Relaxed surfaces of CsSrAsTe3 (P21/c)

Miller indices refer to the conventional cell with roughly a = 10.5 Å, b = 9.1 Å, c = 9.8 Å, beta = 102.6°. A slab's termination, or an adsorbate's site, needn't be the most stable one. Unless it was free, the lattice is the bulk crystal's, which may come from another functional.

A (100) slab with H added as an adsorbate (4 As, 4 Cs, 1 H, 4 Sr and 12 Te atoms), relaxed in r2SCAN+rVV10 with the first 16 atoms held:
25
Lattice="9.1845 0 0 0 9.8188 0 0 0 24.6478" pbc="T T F"
Cs 0.409 1.853 7.024
Cs 4.184 6.763 7.024
Te 6.229 0.071 7.61
Te 7.548 4.98 7.61
Te 3.675 3.282 8.469
Te 0.917 8.191 8.469
As 4.013 0.711 8.786
As 0.58 5.62 8.786
Sr 6.517 3.588 10.42
Sr 7.259 8.497 10.42
Te 0.108 1.555 10.8
Te 4.484 6.464 10.8
Te 4.7 0.816 11.348
Te 9.076 5.726 11.348
Sr 2.667 3.693 11.728
Sr 1.925 8.602 11.728
As 8.584 1.758 13.371
As 4.924 6.218 13.419
H 6.09 7.242 13.536
Te 6.35 3.754 13.736
Te 8.083 8.97 13.722
Te 1.592 2.517 14.607
Te 2.986 7.466 14.657
Cs 4.931 0.689 15.294
Cs 9.008 5.719 15.485

A (100) slab with H added as an adsorbate (4 As, 4 Cs, 1 H, 4 Sr and 12 Te atoms, net moment 1 μB), relaxed in r2SCAN+rVV10 with the first 16 atoms held:
25
Lattice="9.1845 0 0 0 9.8188 0 0 0 24.6478" pbc="T T F"
Cs 0.409 1.853 7.024
Cs 4.184 6.763 7.024
Te 6.229 0.071 7.61
Te 7.548 4.98 7.61
Te 3.675 3.282 8.469
Te 0.917 8.191 8.469
As 4.013 0.711 8.786
As 0.58 5.62 8.786
Sr 6.517 3.588 10.42
Sr 7.259 8.497 10.42
Te 0.108 1.555 10.8
Te 4.484 6.464 10.8
Te 4.7 0.816 11.348
Te 9.076 5.726 11.348
Sr 2.667 3.693 11.728
Sr 1.925 8.602 11.728
As 8.201 1.651 13.156
As 5.184 6.635 13.349
Te 5.625 4.069 13.629
Te 8.306 8.972 13.711
Te 2.968 7.251 14.543
Te 1.803 2.512 14.795
Cs 5.01 0.584 15.19
Cs 8.791 5.484 15.168
H 2.873 3.652 15.412

A (100) slab with H added as an adsorbate (4 As, 4 Cs, 1 H, 4 Sr and 12 Te atoms, net moment 1 μB), relaxed in r2SCAN+rVV10 with the first 16 atoms held:
25
Lattice="9.1845 0 0 0 9.8188 0 0 0 24.6478" pbc="T T F"
Cs 0.409 1.853 7.024
Cs 4.184 6.763 7.024
Te 6.229 0.071 7.61
Te 7.548 4.98 7.61
Te 3.675 3.282 8.469
Te 0.917 8.191 8.469
As 4.013 0.711 8.786
As 0.58 5.62 8.786
Sr 6.517 3.588 10.42
Sr 7.259 8.497 10.42
Te 0.108 1.555 10.8
Te 4.484 6.464 10.8
Te 4.7 0.816 11.348
Te 9.076 5.726 11.348
Sr 2.667 3.693 11.728
Sr 1.925 8.602 11.728
As 5.179 7 13.252
As 8.635 1.718 13.363
Te 8.273 8.98 13.682
Te 5.709 3.672 13.868
H 4.223 4.364 14.23
Te 2.941 7.07 14.483
Te 1.661 2.335 14.555
Cs 8.755 5.49 15.136
Cs 4.93 0.317 15.291

A (100) slab (4 As, 4 Cs, 4 Sr and 12 Te atoms), relaxed in r2SCAN+rVV10 with the first 16 atoms held:
24
Lattice="9.1845 0 0 0 9.8188 0 0 0 24.6478" pbc="T T F"
Cs 0.409 1.853 7.024
Cs 4.184 6.763 7.024
Te 6.229 0.071 7.61
Te 7.548 4.98 7.61
Te 3.675 3.282 8.469
Te 0.917 8.191 8.469
As 4.013 0.711 8.786
As 0.58 5.62 8.786
Sr 6.517 3.588 10.42
Sr 7.259 8.497 10.42
Te 0.108 1.555 10.8
Te 4.484 6.464 10.8
Te 4.7 0.816 11.348
Te 9.076 5.726 11.348
Sr 2.667 3.693 11.728
Sr 1.925 8.602 11.728
As 8.608 1.656 13.363
As 5.18 6.573 13.358
Te 5.521 4.003 13.676
Te 8.264 8.905 13.675
Te 1.641 2.294 14.533
Te 2.965 7.215 14.533
Cs 5.011 0.524 15.121
Cs 8.786 5.425 15.127
